Relaxed crystal structures

KTlSe2 (R-3m), relaxed in r2SCAN:
{"group": "R-3m", "cell": {"a": 4.187, "c": 22.917}, "sites": [["K", "3a", 0, 0, 0], ["Tl", "3b", 0, 0, 0.5], ["Se", "6c", 0, 0, 0.2347]]}
